Relaxed structures from a DFT study of NBN adsorbed on Ir(111)

They can include metastable forms and reference structures, such as a clean host or a free molecule. Learned potentials proposed many of the starting structures, and made any amorphous part.

A slab (BIr96N2), relaxed in rev-vdW-DF2 with the first 64 atoms held:
99
Lattice="10.9144 0 0 -5.4572 9.4522 0 0 0 27.5" pbc="T T F"
Ir 1.364 0.788 6
Ir 4.093 0.788 6
Ir 6.822 0.788 6
Ir 9.55 0.788 6
Ir 0 3.151 6
Ir 2.729 3.151 6
Ir 5.457 3.151 6
Ir 8.186 3.151 6
Ir -1.364 5.514 6
Ir 1.364 5.514 6
Ir 4.093 5.514 6
Ir 6.822 5.514 6
Ir -2.729 7.877 6
Ir 0 7.877 6
Ir 2.729 7.877 6
Ir 5.457 7.877 6
Ir 0 0 8.228
Ir 2.729 0 8.228
Ir 5.457 0 8.228
Ir 8.186 0 8.228
Ir -1.364 2.363 8.228
Ir 1.364 2.363 8.228
Ir 4.093 2.363 8.228
Ir 6.822 2.363 8.228
Ir -2.729 4.726 8.228
Ir 0 4.726 8.228
Ir 2.729 4.726 8.228
Ir 5.457 4.726 8.228
Ir -4.093 7.089 8.228
Ir -1.364 7.089 8.228
Ir 1.364 7.089 8.228
Ir 4.093 7.089 8.228
Ir 0 1.575 10.456
Ir 2.729 1.575 10.456
Ir 5.457 1.575 10.456
Ir 8.186 1.575 10.456
Ir -1.364 3.938 10.456
Ir 1.364 3.938 10.456
Ir 4.093 3.938 10.456
Ir 6.822 3.938 10.456
Ir -2.729 6.301 10.456
Ir 0 6.301 10.456
Ir 2.729 6.301 10.456
Ir 5.457 6.301 10.456
Ir -4.093 8.665 10.456
Ir -1.364 8.665 10.456
Ir 1.364 8.665 10.456
Ir 4.093 8.665 10.456
Ir 1.364 0.788 12.684
Ir 4.093 0.788 12.684
Ir 6.822 0.788 12.684
Ir 9.55 0.788 12.684
Ir 0 3.151 12.684
Ir 2.729 3.151 12.684
Ir 5.457 3.151 12.684
Ir 8.186 3.151 12.684
Ir -1.364 5.514 12.684
Ir 1.364 5.514 12.684
Ir 4.093 5.514 12.684
Ir 6.822 5.514 12.684
Ir -2.729 7.877 12.684
Ir 0 7.877 12.684
Ir 2.729 7.877 12.684
Ir 5.457 7.877 12.684
Ir 8.188 0.001 14.891
Ir 1.388 2.343 14.918
Ir 4.074 2.339 14.924
Ir -1.356 2.366 14.893
Ir 6.817 2.366 14.888
Ir 0.004 4.719 14.901
Ir 2.733 4.713 14.889
Ir 5.459 4.721 14.898
Ir -2.725 4.758 14.931
Ir -4.086 7.087 14.89
Ir -1.362 7.083 14.887
Ir 1.367 7.088 14.89
Ir 4.098 7.087 14.892
Ir -5.44 9.449 14.903
Ir -2.725 9.45 14.899
Ir -0.011 9.442 14.909
Ir -0.028 1.581 17.07
Ir 5.505 1.57 17.07
Ir 8.195 1.569 17.073
Ir -1.363 3.929 17.078
Ir 1.375 3.944 17.083
Ir 4.105 3.939 17.078
Ir 6.834 3.933 17.074
Ir 0.068 6.264 17.077
Ir 2.744 6.3 17.076
Ir 5.42 6.272 17.081
Ir -1.277 8.639 17.128
Ir -4.158 8.652 17.126
Ir 1.39 8.658 17.076
Ir 4.087 8.659 17.073
Ir -2.712 6.23 17.194
Ir 2.742 1.678 17.363
N -2.712 7.757 18.511
B -2.727 9.136 18.781
N 2.717 1.03 19.157

A slab (BIr96N2), relaxed in rev-vdW-DF2 with the first 64 atoms held:
99
Lattice="10.9144 0 0 -5.4572 9.4522 0 0 0 27.5" pbc="T T F"
Ir 1.364 0.788 6
Ir 4.093 0.788 6
Ir 6.822 0.788 6
Ir 9.55 0.788 6
Ir 0 3.151 6
Ir 2.729 3.151 6
Ir 5.457 3.151 6
Ir 8.186 3.151 6
Ir -1.364 5.514 6
Ir 1.364 5.514 6
Ir 4.093 5.514 6
Ir 6.822 5.514 6
Ir -2.729 7.877 6
Ir 0 7.877 6
Ir 2.729 7.877 6
Ir 5.457 7.877 6
Ir 0 0 8.228
Ir 2.729 0 8.228
Ir 5.457 0 8.228
Ir 8.186 0 8.228
Ir -1.364 2.363 8.228
Ir 1.364 2.363 8.228
Ir 4.093 2.363 8.228
Ir 6.822 2.363 8.228
Ir -2.729 4.726 8.228
Ir 0 4.726 8.228
Ir 2.729 4.726 8.228
Ir 5.457 4.726 8.228
Ir -4.093 7.089 8.228
Ir -1.364 7.089 8.228
Ir 1.364 7.089 8.228
Ir 4.093 7.089 8.228
Ir 0 1.575 10.456
Ir 2.729 1.575 10.456
Ir 5.457 1.575 10.456
Ir 8.186 1.575 10.456
Ir -1.364 3.938 10.456
Ir 1.364 3.938 10.456
Ir 4.093 3.938 10.456
Ir 6.822 3.938 10.456
Ir -2.729 6.301 10.456
Ir 0 6.301 10.456
Ir 2.729 6.301 10.456
Ir 5.457 6.301 10.456
Ir -4.093 8.665 10.456
Ir -1.364 8.665 10.456
Ir 1.364 8.665 10.456
Ir 4.093 8.665 10.456
Ir 1.364 0.788 12.684
Ir 4.093 0.788 12.684
Ir 6.822 0.788 12.684
Ir 9.55 0.788 12.684
Ir 0 3.151 12.684
Ir 2.729 3.151 12.684
Ir 5.457 3.151 12.684
Ir 8.186 3.151 12.684
Ir -1.364 5.514 12.684
Ir 1.364 5.514 12.684
Ir 4.093 5.514 12.684
Ir 6.822 5.514 12.684
Ir -2.729 7.877 12.684
Ir 0 7.877 12.684
Ir 2.729 7.877 12.684
Ir 5.457 7.877 12.684
Ir 2.733 0.004 14.891
Ir 5.467 0.003 14.89
Ir 10.91 0.003 14.89
Ir -1.361 2.379 14.908
Ir 1.365 2.364 14.89
Ir 4.103 2.367 14.891
Ir 6.832 2.382 14.916
Ir -2.726 4.721 14.877
Ir -0.001 4.717 14.899
Ir 2.733 4.726 14.905
Ir 5.468 4.724 14.902
Ir -4.092 7.086 14.894
Ir -1.362 7.084 14.901
Ir 1.342 7.068 14.945
Ir 4.121 7.07 14.938
Ir 2.732 9.45 14.896
Ir 8.203 1.548 17.073
Ir 0.005 1.577 17.078
Ir 2.745 1.571 17.082
Ir 5.481 1.578 17.075
Ir 1.417 3.905 17.083
Ir 4.068 3.913 17.083
Ir 2.738 6.301 17.09
Ir -2.724 6.451 17.06
Ir -4.103 8.729 17.068
Ir -1.336 8.72 17.071
Ir 1.371 8.665 17.081
Ir 4.106 8.661 17.083
Ir -1.304 3.877 17.172
Ir 6.809 3.872 17.188
Ir 0.035 6.305 17.18
Ir 5.43 6.316 17.203
N -1.383 5.402 18.565
N 6.794 5.451 18.558
B -2.762 5.048 18.659

A slab (BIr96N2), relaxed in rev-vdW-DF2 with the first 64 atoms held:
99
Lattice="10.9144 0 0 -5.4572 9.4522 0 0 0 27.5" pbc="T T F"
Ir 1.364 0.788 6
Ir 4.093 0.788 6
Ir 6.822 0.788 6
Ir 9.55 0.788 6
Ir 0 3.151 6
Ir 2.729 3.151 6
Ir 5.457 3.151 6
Ir 8.186 3.151 6
Ir -1.364 5.514 6
Ir 1.364 5.514 6
Ir 4.093 5.514 6
Ir 6.822 5.514 6
Ir -2.729 7.877 6
Ir 0 7.877 6
Ir 2.729 7.877 6
Ir 5.457 7.877 6
Ir 0 0 8.228
Ir 2.729 0 8.228
Ir 5.457 0 8.228
Ir 8.186 0 8.228
Ir -1.364 2.363 8.228
Ir 1.364 2.363 8.228
Ir 4.093 2.363 8.228
Ir 6.822 2.363 8.228
Ir -2.729 4.726 8.228
Ir 0 4.726 8.228
Ir 2.729 4.726 8.228
Ir 5.457 4.726 8.228
Ir -4.093 7.089 8.228
Ir -1.364 7.089 8.228
Ir 1.364 7.089 8.228
Ir 4.093 7.089 8.228
Ir 0 1.575 10.456
Ir 2.729 1.575 10.456
Ir 5.457 1.575 10.456
Ir 8.186 1.575 10.456
Ir -1.364 3.938 10.456
Ir 1.364 3.938 10.456
Ir 4.093 3.938 10.456
Ir 6.822 3.938 10.456
Ir -2.729 6.301 10.456
Ir 0 6.301 10.456
Ir 2.729 6.301 10.456
Ir 5.457 6.301 10.456
Ir -4.093 8.665 10.456
Ir -1.364 8.665 10.456
Ir 1.364 8.665 10.456
Ir 4.093 8.665 10.456
Ir 1.364 0.788 12.684
Ir 4.093 0.788 12.684
Ir 6.822 0.788 12.684
Ir 9.55 0.788 12.684
Ir 0 3.151 12.684
Ir 2.729 3.151 12.684
Ir 5.457 3.151 12.684
Ir 8.186 3.151 12.684
Ir -1.364 5.514 12.684
Ir 1.364 5.514 12.684
Ir 4.093 5.514 12.684
Ir 6.822 5.514 12.684
Ir -2.729 7.877 12.684
Ir 0 7.877 12.684
Ir 2.729 7.877 12.684
Ir 5.457 7.877 12.684
Ir 0.009 0.026 14.928
Ir 2.727 0.01 14.909
Ir 5.462 0 14.892
Ir 8.197 0.002 14.89
Ir -1.345 2.361 14.91
Ir 1.375 2.36 14.903
Ir 4.099 2.367 14.888
Ir 6.821 2.368 14.9
Ir -2.728 4.73 14.889
Ir -0.003 4.726 14.879
Ir 2.729 4.705 14.938
Ir 5.436 4.716 14.914
Ir -1.373 7.093 14.887
Ir 1.367 7.084 14.894
Ir 4.089 7.088 14.901
Ir 6.808 7.099 14.895
Ir 2.859 1.495 17.133
Ir 5.55 1.538 17.074
Ir 8.199 1.565 17.081
Ir 6.818 3.942 17.074
Ir -1.438 3.982 17.061
Ir 1.274 4.024 17.129
Ir -2.747 6.314 17.074
Ir -0.02 6.329 17.075
Ir 2.726 6.32 17.083
Ir 5.446 6.294 17.08
Ir -1.341 8.633 17.074
Ir 1.39 8.648 17.078
Ir -4.081 8.656 17.082
Ir 4.115 8.672 17.082
Ir -0.009 1.576 17.228
Ir 4.096 3.933 17.225
N 0.653 2.768 18.735
B 2.058 2.731 18.753
N 3.455 2.767 18.772

A slab (BIr96N2), relaxed in rev-vdW-DF2 with the first 64 atoms held:
99
Lattice="10.9144 0 0 -5.4572 9.4522 0 0 0 27.5" pbc="T T F"
Ir 1.364 0.788 6
Ir 4.093 0.788 6
Ir 6.822 0.788 6
Ir 9.55 0.788 6
Ir 0 3.151 6
Ir 2.729 3.151 6
Ir 5.457 3.151 6
Ir 8.186 3.151 6
Ir -1.364 5.514 6
Ir 1.364 5.514 6
Ir 4.093 5.514 6
Ir 6.822 5.514 6
Ir -2.729 7.877 6
Ir 0 7.877 6
Ir 2.729 7.877 6
Ir 5.457 7.877 6
Ir 0 0 8.228
Ir 2.729 0 8.228
Ir 5.457 0 8.228
Ir 8.186 0 8.228
Ir -1.364 2.363 8.228
Ir 1.364 2.363 8.228
Ir 4.093 2.363 8.228
Ir 6.822 2.363 8.228
Ir -2.729 4.726 8.228
Ir 0 4.726 8.228
Ir 2.729 4.726 8.228
Ir 5.457 4.726 8.228
Ir -4.093 7.089 8.228
Ir -1.364 7.089 8.228
Ir 1.364 7.089 8.228
Ir 4.093 7.089 8.228
Ir 0 1.575 10.456
Ir 2.729 1.575 10.456
Ir 5.457 1.575 10.456
Ir 8.186 1.575 10.456
Ir -1.364 3.938 10.456
Ir 1.364 3.938 10.456
Ir 4.093 3.938 10.456
Ir 6.822 3.938 10.456
Ir -2.729 6.301 10.456
Ir 0 6.301 10.456
Ir 2.729 6.301 10.456
Ir 5.457 6.301 10.456
Ir -4.093 8.665 10.456
Ir -1.364 8.665 10.456
Ir 1.364 8.665 10.456
Ir 4.093 8.665 10.456
Ir 1.364 0.788 12.684
Ir 4.093 0.788 12.684
Ir 6.822 0.788 12.684
Ir 9.55 0.788 12.684
Ir 0 3.151 12.684
Ir 2.729 3.151 12.684
Ir 5.457 3.151 12.684
Ir 8.186 3.151 12.684
Ir -1.364 5.514 12.684
Ir 1.364 5.514 12.684
Ir 4.093 5.514 12.684
Ir 6.822 5.514 12.684
Ir -2.729 7.877 12.684
Ir 0 7.877 12.684
Ir 2.729 7.877 12.684
Ir 5.457 7.877 12.684
Ir 2.741 0.003 14.87
Ir 5.456 0.012 14.921
Ir 4.104 2.344 14.924
Ir 6.801 2.343 14.913
Ir 1.367 2.361 14.893
Ir 9.549 2.357 14.884
Ir -0.007 4.721 14.894
Ir 2.73 4.717 14.892
Ir 5.456 4.717 14.899
Ir 8.181 4.723 14.884
Ir -4.087 7.103 14.923
Ir -1.357 7.09 14.894
Ir 1.364 7.087 14.891
Ir 4.097 7.087 14.888
Ir -5.441 9.442 14.914
Ir 2.728 9.45 14.903
Ir -0.041 1.592 17.068
Ir 2.671 1.621 17.128
Ir 8.193 1.567 17.078
Ir -1.363 3.929 17.073
Ir 1.361 3.943 17.071
Ir 6.818 3.928 17.072
Ir 4.09 3.979 17.078
Ir -2.717 6.245 17.076
Ir 0.015 6.278 17.074
Ir 2.74 6.291 17.078
Ir 5.466 6.299 17.077
Ir -1.33 8.587 17.123
Ir 1.42 8.62 17.079
Ir 4.108 8.648 17.081
Ir -4.11 8.638 17.192
Ir 5.558 1.605 17.375
N -2.754 9.433 18.497
B 3.894 0.668 18.805
N 5.053 1.332 19.2

A slab (BIr96N2), relaxed in rev-vdW-DF2 with the first 64 atoms held:
99
Lattice="10.9144 0 0 -5.4572 9.4522 0 0 0 27.5" pbc="T T F"
Ir 1.364 0.788 6
Ir 4.093 0.788 6
Ir 6.822 0.788 6
Ir 9.55 0.788 6
Ir 0 3.151 6
Ir 2.729 3.151 6
Ir 5.457 3.151 6
Ir 8.186 3.151 6
Ir -1.364 5.514 6
Ir 1.364 5.514 6
Ir 4.093 5.514 6
Ir 6.822 5.514 6
Ir -2.729 7.877 6
Ir 0 7.877 6
Ir 2.729 7.877 6
Ir 5.457 7.877 6
Ir 0 0 8.228
Ir 2.729 0 8.228
Ir 5.457 0 8.228
Ir 8.186 0 8.228
Ir -1.364 2.363 8.228
Ir 1.364 2.363 8.228
Ir 4.093 2.363 8.228
Ir 6.822 2.363 8.228
Ir -2.729 4.726 8.228
Ir 0 4.726 8.228
Ir 2.729 4.726 8.228
Ir 5.457 4.726 8.228
Ir -4.093 7.089 8.228
Ir -1.364 7.089 8.228
Ir 1.364 7.089 8.228
Ir 4.093 7.089 8.228
Ir 0 1.575 10.456
Ir 2.729 1.575 10.456
Ir 5.457 1.575 10.456
Ir 8.186 1.575 10.456
Ir -1.364 3.938 10.456
Ir 1.364 3.938 10.456
Ir 4.093 3.938 10.456
Ir 6.822 3.938 10.456
Ir -2.729 6.301 10.456
Ir 0 6.301 10.456
Ir 2.729 6.301 10.456
Ir 5.457 6.301 10.456
Ir -4.093 8.665 10.456
Ir -1.364 8.665 10.456
Ir 1.364 8.665 10.456
Ir 4.093 8.665 10.456
Ir 1.364 0.788 12.684
Ir 4.093 0.788 12.684
Ir 6.822 0.788 12.684
Ir 9.55 0.788 12.684
Ir 0 3.151 12.684
Ir 2.729 3.151 12.684
Ir 5.457 3.151 12.684
Ir 8.186 3.151 12.684
Ir -1.364 5.514 12.684
Ir 1.364 5.514 12.684
Ir 4.093 5.514 12.684
Ir 6.822 5.514 12.684
Ir -2.729 7.877 12.684
Ir 0 7.877 12.684
Ir 2.729 7.877 12.684
Ir 5.457 7.877 12.684
Ir -0.001 0.009 14.909
Ir 2.733 -0.001 14.892
Ir 5.468 0.002 14.89
Ir 8.195 0.025 14.929
Ir -1.353 2.359 14.902
Ir 1.371 2.366 14.888
Ir 4.093 2.368 14.9
Ir 6.841 2.361 14.91
Ir 0 4.704 14.939
Ir 2.707 4.716 14.914
Ir 5.458 4.73 14.888
Ir 8.184 4.725 14.879
Ir -1.362 7.084 14.894
Ir 1.361 7.087 14.901
Ir 4.08 7.098 14.895
Ir 6.814 7.093 14.887
Ir 0.132 1.495 17.132
Ir 2.822 1.538 17.074
Ir 5.471 1.565 17.081
Ir 4.09 3.941 17.073
Ir -1.454 4.022 17.13
Ir 6.748 3.982 17.061
Ir -2.748 6.327 17.075
Ir -0.002 6.319 17.083
Ir 2.717 6.293 17.079
Ir 5.44 6.313 17.074
Ir -4.068 8.632 17.075
Ir -1.338 8.647 17.077
Ir 1.386 8.672 17.082
Ir 4.106 8.656 17.082
Ir 8.177 1.575 17.23
Ir 1.368 3.932 17.225
N 8.844 2.764 18.737
B -0.666 2.729 18.753
N 0.731 2.763 18.772
